Relaxed structures: Pnma SnSe(100) on R-3m TlErS2(0001)

3 cells of SnSe(100) on 4 of TlErS2(0001), with [010] along [11-20]; the film is strained by −1.1% and −4.1% in the plane and +1.4% along its normal. The learned potential PET-MAD placed the film on the substrate, for up to three pairs of terminations. DFT then relaxed up to 6 Å on each side of the interface, with the rest of the substrate held and the rest of the film rigid, and the same atoms of each slab alone.

The interface (12 Er, 24 S, 24 Se, 24 Sn and 12 Tl atoms), relaxed in r2SCAN+rVV10:
96
Lattice="-1.9727 3.4168 0 -11.8361 -6.8336 0 0 0 60.48" pbc="T T F"
Tl -9.956 -3.468 7.637
Tl -4.038 -0.051 7.637
S -7.927 -4.573 9.499
S -2.01 -1.156 9.499
S -11.812 -4.535 9.565
S -5.894 -1.118 9.565
Er -7.878 -2.268 11.005
Er -1.96 1.149 11.005
Er -9.88 -5.7 11.082
Er -3.962 -2.283 11.082
S -9.833 -3.393 12.572
S -5.951 -3.43 12.552
S -3.915 0.024 12.572
S -0.033 -0.014 12.552
Tl -11.836 -4.556 14.803
Tl -7.891 -4.556 14.803
Tl -5.918 -1.139 14.803
Tl -1.973 -1.139 14.803
S -9.863 -5.695 17.06
S -7.891 -2.278 17.06
S -3.945 -2.278 17.06
S -1.973 1.139 17.06
Er -9.863 -3.417 18.538
Er -5.918 -3.417 18.538
Er -3.945 0 18.538
Er 0 0 18.538
S -11.836 -4.556 20.016
S -7.891 -4.556 20.016
S -5.918 -1.139 20.016
S -1.973 -1.139 20.016
Tl -9.863 -5.695 22.273
Tl -7.891 -2.278 22.273
Tl -3.945 -2.278 22.273
Tl -1.973 1.139 22.273
S -9.895 -3.428 24.531
S -5.906 -3.402 24.515
S -3.963 -0.003 24.51
S -11.809 -6.81 24.552
Er -7.883 -4.544 25.995
Er -5.94 -1.143 26.001
Er -1.96 -1.124 25.986
Er -11.85 -4.556 26.056
S -7.894 -2.272 27.446
S -9.837 -5.67 27.532
S -3.936 -2.262 27.479
S -2.004 1.129 27.473
Tl -3.916 0.036 29.319
Tl -9.742 -3.334 29.386
Sn -11.432 -6.505 32.24
Sn -7.466 -4.222 32.243
Sn -3.516 -1.941 32.325
Se -6.816 -1.568 32.554
Se -10.788 -3.855 32.664
Se -2.859 0.718 32.682
Se -11.74 -6.682 34.965
Se -7.808 -4.411 34.953
Se -3.869 -2.138 35.016
Sn -6.498 -1.378 35.305
Sn -10.417 -3.64 35.371
Sn -2.507 0.927 35.387
Sn -10.286 -5.839 38.085
Sn -6.341 -3.561 38.085
Sn -2.395 -1.283 38.085
Se -8.938 -2.792 38.437
Se -4.992 -0.514 38.437
Se -1.047 1.764 38.437
Se -9.927 -5.638 40.834
Se -5.982 -3.36 40.834
Se -2.036 -1.082 40.834
Sn -9.302 -2.992 41.186
Sn -5.357 -0.714 41.186
Sn -1.412 1.564 41.186
Sn -11.349 -6.447 43.908
Sn -7.403 -4.17 43.908
Sn -3.458 -1.892 43.908
Se -10.724 -3.798 44.258
Se -6.779 -1.52 44.258
Se -2.833 0.758 44.258
Se -11.709 -6.649 46.657
Se -7.764 -4.371 46.657
Se -3.818 -2.093 46.657
Sn -10.361 -3.603 47.007
Sn -6.416 -1.326 47.007
Sn -2.47 0.952 47.007
Sn -10.235 -5.794 49.773
Sn -6.289 -3.517 49.773
Sn -2.344 -1.239 49.773
Se -12.843 -5.023 50.095
Se -8.897 -2.745 50.095
Se -4.952 -0.467 50.095
Se -9.872 -5.588 52.483
Se -5.927 -3.31 52.483
Se -1.982 -1.032 52.483
Sn -9.224 -2.937 52.816
Sn -5.279 -0.659 52.816
Sn -1.333 1.619 52.816

The strained slab of Pnma SnSe(100) alone (24 Se and 24 Sn atoms), relaxed in r2SCAN+rVV10:
48
Lattice="-1.9727 3.4168 0 -11.8361 -6.8336 0 0 0 33.6" pbc="T T F"
Sn -11.421 -6.477 6.543
Sn -7.474 -4.198 6.544
Sn -3.531 -1.92 6.545
Se -10.77 -3.823 6.874
Se -6.825 -1.545 6.874
Se -2.88 0.734 6.875
Se -11.752 -6.668 9.246
Se -7.807 -4.39 9.247
Se -3.862 -2.113 9.247
Sn -10.428 -3.625 9.591
Sn -6.483 -1.347 9.59
Sn -2.538 0.931 9.591
Sn -10.296 -5.819 12.336
Sn -6.35 -3.541 12.336
Sn -2.405 -1.263 12.336
Se -8.947 -2.772 12.687
Se -5.002 -0.494 12.687
Se -1.057 1.784 12.687
Se -9.937 -5.618 15.084
Se -5.991 -3.34 15.084
Se -2.046 -1.062 15.084
Sn -9.312 -2.972 15.437
Sn -5.367 -0.694 15.437
Sn -1.421 1.584 15.437
Sn -11.358 -6.428 18.159
Sn -7.413 -4.15 18.159
Sn -3.468 -1.872 18.159
Se -10.734 -3.778 18.509
Se -6.788 -1.5 18.509
Se -2.843 0.778 18.509
Se -11.719 -6.629 20.907
Se -7.773 -4.351 20.907
Se -3.828 -2.073 20.907
Sn -10.371 -3.583 21.257
Sn -6.426 -1.306 21.257
Sn -2.48 0.972 21.257
Sn -10.244 -5.774 24.024
Sn -6.299 -3.497 24.024
Sn -2.354 -1.219 24.024
Se -12.852 -5.003 24.345
Se -8.907 -2.725 24.345
Se -4.961 -0.447 24.345
Se -9.882 -5.568 26.734
Se -5.936 -3.29 26.734
Se -1.991 -1.012 26.734
Sn -9.234 -2.917 27.066
Sn -5.288 -0.639 27.066
Sn -1.343 1.639 27.066
